Relaxed structures: Pb on In2AsP(110)

The contact is strained to fit the semiconductor's face, in one or more orientations, and the learned potential PET-MAD chose the terminations. DFT then relaxed each cell, with the semiconductor's middle held.

A periodic cell with two interfaces (As15In24P12Pb23), relaxed in r2SCAN:
74
Lattice="0 6.001 0 -8.4958 0 0 2.936 -1.4609 42.4221" pbc="T T T"
In -4.248 0.047 1.062
In 0 0.047 1.062
P -6.372 1.5 1.062
P -2.124 1.5 1.062
In -6.372 2.953 3.186
In -2.124 2.953 3.186
As -4.248 4.501 3.186
As 0 4.501 3.186
In -4.248 0.047 5.309
In 0 0.047 5.309
P -6.372 1.5 5.309
P -2.124 1.5 5.309
In -2.136 2.941 7.436
In -6.373 2.977 7.418
As -0.016 4.496 7.431
As -4.244 4.509 7.451
P -6.383 1.523 9.524
In 0.022 0.034 9.564
In -4.274 0.064 9.583
P -2.12 1.49 9.553
In -2.184 3.006 11.637
As 0.012 4.516 11.721
As -4.319 4.548 11.774
Pb -6.4 2.684 11.974
Pb 0.563 0.335 13.772
As -1.979 1.487 13.817
Pb -3.913 -0.462 14.38
Pb -2.623 3.061 16.03
Pb -5.819 1.328 16.481
Pb 0.01 5.117 16.678
Pb -5.718 4.296 18.137
Pb -2.935 0.272 18.226
Pb -0.11 2.143 18.175
Pb -5.71 1.272 19.88
Pb -0.129 5.204 20.008
Pb -2.931 3.208 20.13
Pb -5.757 4.284 21.673
Pb -2.917 0.199 21.841
Pb 0.021 2.266 21.857
Pb -0.123 -0.754 23.479
Pb -2.945 3.168 23.576
Pb -5.794 1.278 23.795
Pb -2.897 0.095 25.257
Pb -0.147 2.307 25.302
Pb -5.739 4.067 25.801
Pb -0.144 -0.751 26.816
Pb -3.404 1.267 28.295
As -5.536 3.055 28.458
As -1.313 3.185 28.482
In 0.771 1.579 28.766
In -5.521 4.585 30.658
In -1.328 4.563 30.74
P 0.821 0.011 30.786
P -3.416 0.064 30.755
As -5.556 3.052 32.82
In -3.444 1.493 32.878
In 0.83 1.487 32.892
As -1.304 3.02 32.869
P -3.436 0.034 34.996
P 0.82 0.029 35.003
In -5.553 4.577 34.974
In -1.311 4.585 34.983
In -3.436 1.492 37.113
In 0.812 1.492 37.113
As -5.56 3.04 37.113
As -1.312 3.04 37.113
P -3.436 0.04 39.237
P 0.812 0.04 39.237
In -5.56 4.587 39.237
In -1.312 4.587 39.237
In -3.436 1.492 41.36
In 0.812 1.492 41.36
As -5.56 3.04 41.36
As -1.312 3.04 41.36

A periodic cell with two interfaces (As28In52P24Pb50), relaxed in r2SCAN:
154
Lattice="0 6.001 0 -16.9916 0 0 -0.0189 -1.1754 43.5742" pbc="T T T"
In -12.744 0.047 1.062
In -8.496 0.047 1.062
In -4.248 0.047 1.062
In 0 0.047 1.062
P -14.868 1.5 1.062
P -10.62 1.5 1.062
P -6.372 1.5 1.062
P -2.124 1.5 1.062
In -14.868 2.953 3.185
In -10.62 2.953 3.185
In -6.372 2.953 3.185
In -2.124 2.953 3.185
As -12.744 4.501 3.185
As -8.496 4.501 3.185
As -4.248 4.501 3.185
As 0 4.501 3.185
In -16.992 0.047 5.309
In -12.744 0.047 5.309
In -8.496 0.047 5.309
In -4.248 0.047 5.309
P -14.868 1.5 5.309
P -10.62 1.5 5.309
P -6.372 1.5 5.309
P -2.124 1.5 5.309
In -14.872 2.953 7.439
In -10.622 2.976 7.414
In -6.372 2.953 7.439
In -2.126 2.953 7.429
As -12.758 4.511 7.449
As -8.486 4.511 7.449
As -4.248 4.496 7.423
As -0.005 4.495 7.422
In -4.252 0.03 9.548
In -0.004 0.029 9.548
P -10.623 1.457 9.477
In -12.785 0.077 9.572
In -8.463 0.077 9.572
P -14.906 1.527 9.585
P -6.342 1.528 9.585
P -2.127 1.501 9.55
In -10.624 2.966 11.521
In -2.129 2.977 11.669
As -12.747 4.514 11.687
As -8.503 4.518 11.689
In -14.851 2.901 11.794
In -6.401 2.904 11.793
As -16.988 4.575 11.753
As -4.261 4.576 11.752
Pb -3.846 0.706 13.578
Pb -0.406 0.709 13.577
Pb -10.619 1.739 14.326
Pb -14.071 1.599 14.549
Pb -7.168 1.592 14.546
Pb -12.351 4.764 14.473
Pb -8.92 4.768 14.474
Pb -2.131 4.177 14.94
Pb -15.709 4.418 15.117
Pb -5.551 4.419 15.111
Pb -10.627 2.803 17.353
Pb -13.995 2.977 17.645
Pb -7.259 2.976 17.64
Pb -2.128 0.155 17.761
Pb -3.826 3.1 17.788
Pb -0.439 3.099 17.793
Pb -12.286 -0.037 17.869
Pb -8.96 -0.036 17.868
Pb -15.701 0.16 17.905
Pb -5.547 0.16 17.902
Pb -10.626 5.045 20.64
Pb -3.82 5.188 20.637
Pb -0.441 5.188 20.641
Pb -12.367 2.079 20.735
Pb -8.883 2.079 20.733
Pb -14.002 5.081 20.667
Pb -7.249 5.081 20.666
Pb -2.13 2.256 20.841
Pb -15.757 2.158 20.939
Pb -5.494 2.156 20.936
Pb -10.617 1.057 23.596
Pb -12.301 4.038 23.603
Pb -8.936 4.038 23.602
Pb -15.728 4.123 23.659
Pb -5.507 4.123 23.653
Pb -2.121 4.136 23.741
Pb -14.037 0.992 23.867
Pb -7.195 0.992 23.869
Pb -3.745 1.118 23.867
Pb -0.495 1.118 23.866
Pb -14.056 3.36 26.33
Pb -7.182 3.365 26.324
Pb -10.619 3.082 26.464
Pb -15.555 0.503 26.909
Pb -5.675 0.51 26.91
Pb -2.122 0.716 26.913
Pb -3.861 3.726 26.941
Pb -0.392 3.726 26.94
Pb -12.32 -0.387 27.935
Pb -8.917 -0.386 27.937
In -14.867 1.736 29.697
In -6.384 1.735 29.698
As -16.989 3.325 29.731
As -4.264 3.325 29.731
As -12.74 3.42 29.698
As -8.51 3.418 29.698
In -10.626 1.814 29.834
In -2.13 1.79 29.892
P -14.845 0.339 31.877
P -10.628 0.332 31.941
P -6.411 0.338 31.878
P -2.132 0.271 31.936
In -16.967 4.883 31.852
In -12.745 4.855 31.915
In -8.511 4.854 31.916
In -4.289 4.882 31.852
In -14.881 1.778 34.012
In -6.381 1.778 34.013
In -2.135 1.783 34.019
As -16.998 3.329 33.987
As -12.755 3.319 34.04
As -8.507 3.319 34.04
As -4.264 3.329 33.987
In -10.631 1.78 34.056
P -14.889 0.326 36.14
P -6.38 0.326 36.14
P -2.139 0.324 36.142
In -4.261 4.864 36.129
In -0.016 4.864 36.129
P -10.634 0.315 36.161
In -12.766 4.879 36.151
In -8.503 4.879 36.151
In -14.887 1.777 38.265
In -10.639 1.777 38.265
In -6.391 1.777 38.265
In -2.143 1.777 38.265
As -12.763 3.326 38.265
As -8.515 3.326 38.265
As -4.267 3.326 38.265
As -0.019 3.326 38.265
P -14.887 0.325 40.389
P -10.639 0.325 40.389
P -6.391 0.325 40.389
P -2.143 0.325 40.389
In -12.763 4.873 40.389
In -8.515 4.873 40.389
In -4.267 4.873 40.389
In -0.019 4.873 40.389
In -14.887 1.777 42.512
In -10.639 1.777 42.512
In -6.391 1.777 42.512
In -2.143 1.777 42.512
As -12.763 3.326 42.512
As -8.515 3.326 42.512
As -4.267 3.326 42.512
As -0.019 3.326 42.512

A periodic cell with two interfaces (As21In36P18Pb33), relaxed in r2SCAN:
108
Lattice="4.2479 6.001 0 -8.4958 6.001 0 -1.2904 1.1374 41.4279" pbc="T T T"
In -8.496 6.048 1.062
In -4.248 6.048 1.062
In 0 6.048 1.062
P -6.372 7.501 1.062
P -2.124 7.501 1.062
P 2.124 7.501 1.062
In -2.124 2.953 3.186
As -4.248 4.501 3.186
As 0 4.501 3.186
In -6.372 8.954 3.186
In -2.124 8.954 3.186
As -4.248 10.502 3.186
In -8.496 6.048 5.309
In -4.248 6.048 5.309
In 0 6.048 5.309
P -6.372 7.501 5.309
P -2.124 7.501 5.309
P 2.124 7.501 5.309
In -2.126 2.961 7.433
As -4.26 4.502 7.426
In -6.378 8.977 7.411
In -2.136 8.957 7.433
As -4.249 10.521 7.448
As -0.007 4.519 7.45
In -4.253 6.077 9.53
P -6.383 7.553 9.547
In -0.013 6.096 9.568
P -2.146 7.54 9.561
P 2.12 7.553 9.569
In -4.266 12.058 9.587
In -6.423 9.137 11.602
As -4.344 4.495 11.652
As -0.053 4.696 11.848
As -4.227 10.633 11.845
Pb -2.15 2.795 12.024
Pb -2.193 8.675 12.064
Pb -7.876 6.933 13.403
Pb -4.686 6.133 13.83
Pb 0.294 6.591 13.926
Pb -1.419 1.15 15.912
Pb -2.206 6.369 15.943
Pb -4.721 8.874 15.872
Pb -4.043 3.579 15.987
Pb 0.651 4.072 15.961
Pb -6.997 5.341 16.07
Pb -4.6 6.188 18.32
Pb -1.78 3.977 18.413
Pb 0.249 6.795 18.408
Pb -2.417 8.95 18.422
Pb -5.512 10.838 18.438
Pb -7.562 7.807 18.462
Pb -2.256 6.41 20.806
Pb -1.353 1.501 20.99
Pb -7.122 5.441 21.007
Pb -5.207 8.165 21.02
Pb -0.073 9.117 21.02
Pb 0.845 4.516 21.176
Pb -1.773 4.21 23.312
Pb -2.568 8.903 23.276
Pb -4.752 5.751 23.427
Pb 0.178 6.818 23.53
Pb -5.143 11.274 23.528
Pb -7.623 8.033 23.583
Pb -1.844 1.769 25.699
Pb -4.979 8.049 25.658
Pb -1.242 8.208 26.11
Pb 0.801 3.805 27.246
As -5.52 5.787 27.403
As -1.287 5.723 27.45
As -5.624 11.699 27.533
In -3.429 10.158 27.609
In -3.42 4.144 27.687
In -1.288 1.168 29.75
In -5.54 7.18 29.693
In -1.298 7.155 29.71
P -7.669 8.642 29.734
P -3.413 8.67 29.748
P -3.419 2.639 29.788
As -5.535 5.649 31.846
In -3.418 4.094 31.899
In 0.831 4.075 31.857
As -1.29 5.636 31.859
In -3.408 10.092 31.883
As -5.543 11.626 31.876
In -1.287 1.18 33.992
P -3.412 2.633 34.007
In -5.54 7.183 33.985
In -1.29 7.18 33.989
P -7.663 8.64 33.995
P -3.411 8.636 34.001
In -3.414 4.09 36.119
In 0.834 4.09 36.119
As -5.538 5.638 36.119
As -1.29 5.638 36.119
In -3.414 10.091 36.119
As -5.538 11.639 36.119
In -1.29 1.185 38.242
P -3.414 2.638 38.242
In -5.538 7.186 38.242
In -1.29 7.186 38.242
P -7.662 8.639 38.242
P -3.414 8.639 38.242
In -3.414 4.09 40.366
In 0.834 4.09 40.366
As -5.538 5.638 40.366
As -1.29 5.638 40.366
In -3.414 10.091 40.366
As -5.538 11.639 40.366

A periodic cell with two interfaces (As21In38P18Pb33), relaxed in r2SCAN:
110
Lattice="4.2479 6.001 0 -8.4958 6.001 0 0.2715 1.2813 42.0747" pbc="T T T"
In 0 0.047 1.062
In -4.248 6.048 1.062
In 0 6.048 1.062
P -6.372 7.501 1.062
P -2.124 7.501 1.062
P 2.124 7.501 1.062
In -2.124 2.953 3.186
As -4.248 4.501 3.186
As 0 4.501 3.186
In -6.372 8.954 3.186
In -2.124 8.954 3.186
As -4.248 10.502 3.186
In -4.248 6.048 5.309
In 0 6.048 5.309
P -6.372 7.501 5.309
P -2.124 7.501 5.309
P 2.124 7.501 5.309
In -4.248 12.049 5.309
In -2.122 2.963 7.398
As 0.009 4.49 7.424
In -6.369 8.942 7.442
In -2.106 8.969 7.411
As -4.241 10.493 7.437
As -4.24 4.529 7.469
P 2.155 7.444 9.451
P -2.082 7.481 9.504
In 0.022 5.995 9.572
In -4.28 6.113 9.588
P -6.394 7.567 9.609
In -4.195 11.998 9.597
In -2.144 3.042 11.44
In -2.017 8.918 11.617
As -4.189 4.695 11.849
As -4.175 10.451 11.783
As -0.008 4.658 11.856
Pb -6.408 8.732 12.119
Pb -1.957 6.031 13.542
Pb 1.8 6.821 13.485
Pb -7.916 6.204 13.925
Pb -0.438 8.976 14.396
Pb -5.17 6.635 15.717
Pb -1.58 3.405 15.822
Pb -3.528 9.523 15.819
Pb 0.495 6.005 16.164
Pb 1.951 3.284 17.265
Pb 4.159 6.646 17.428
Pb -2.355 6.813 17.431
Pb -4.368 3.873 17.573
Pb -1.044 3.868 19.059
Pb -3.497 9.559 19.084
Pb -5.563 6.576 19.186
Pb 1.291 7.101 19.239
Pb 1.956 3.539 20.706
Pb 4.172 6.473 20.846
Pb -0.257 9.688 20.946
Pb -2.417 6.669 20.997
Pb 0.632 6.549 22.321
Pb -1.32 3.204 22.386
Pb -3.321 9.604 22.614
Pb -5.334 6.785 22.809
Pb 1.793 4.168 24.066
Pb -4.041 3.868 24.315
Pb -2.159 6.483 24.34
Pb -3.972 12.302 25.459
Pb -0.899 3.372 25.643
Pb 1.118 6.921 25.749
Pb -2.582 9.259 25.755
Pb -5.391 7.822 26.213
As -4.067 5.95 28.073
As -4.043 11.782 28.234
In -1.868 4.454 28.268
As 0.414 5.794 28.256
In -6.05 10.043 28.298
In -1.852 10.336 28.489
In 0.219 1.371 30.34
P -1.863 2.891 30.347
In -4.002 7.271 30.362
In 0.33 7.358 30.374
P -1.853 8.719 30.449
P -6.109 8.731 30.492
In -1.838 4.257 32.529
As -3.981 5.767 32.516
As 0.29 5.807 32.505
In -1.865 10.228 32.536
As -3.989 11.795 32.471
In 2.395 4.236 32.557
In 0.27 1.311 34.624
P -1.843 2.785 34.638
In -3.983 7.323 34.637
In 0.275 7.336 34.641
P -6.105 8.774 34.661
P -1.86 8.779 34.654
In -1.853 4.234 36.766
In 2.395 4.234 36.766
As -3.976 5.782 36.766
As 0.271 5.782 36.766
In -1.853 10.235 36.766
As -3.976 11.783 36.766
In 0.271 1.329 38.889
P -1.853 2.782 38.889
In -3.976 7.329 38.889
In 0.271 7.329 38.889
P -6.1 8.783 38.889
P -1.853 8.783 38.889
In -1.853 4.234 41.013
As -3.976 5.782 41.013
As 0.271 5.782 41.013
In -6.1 10.235 41.013
In -1.853 10.235 41.013
As -3.976 11.783 41.013
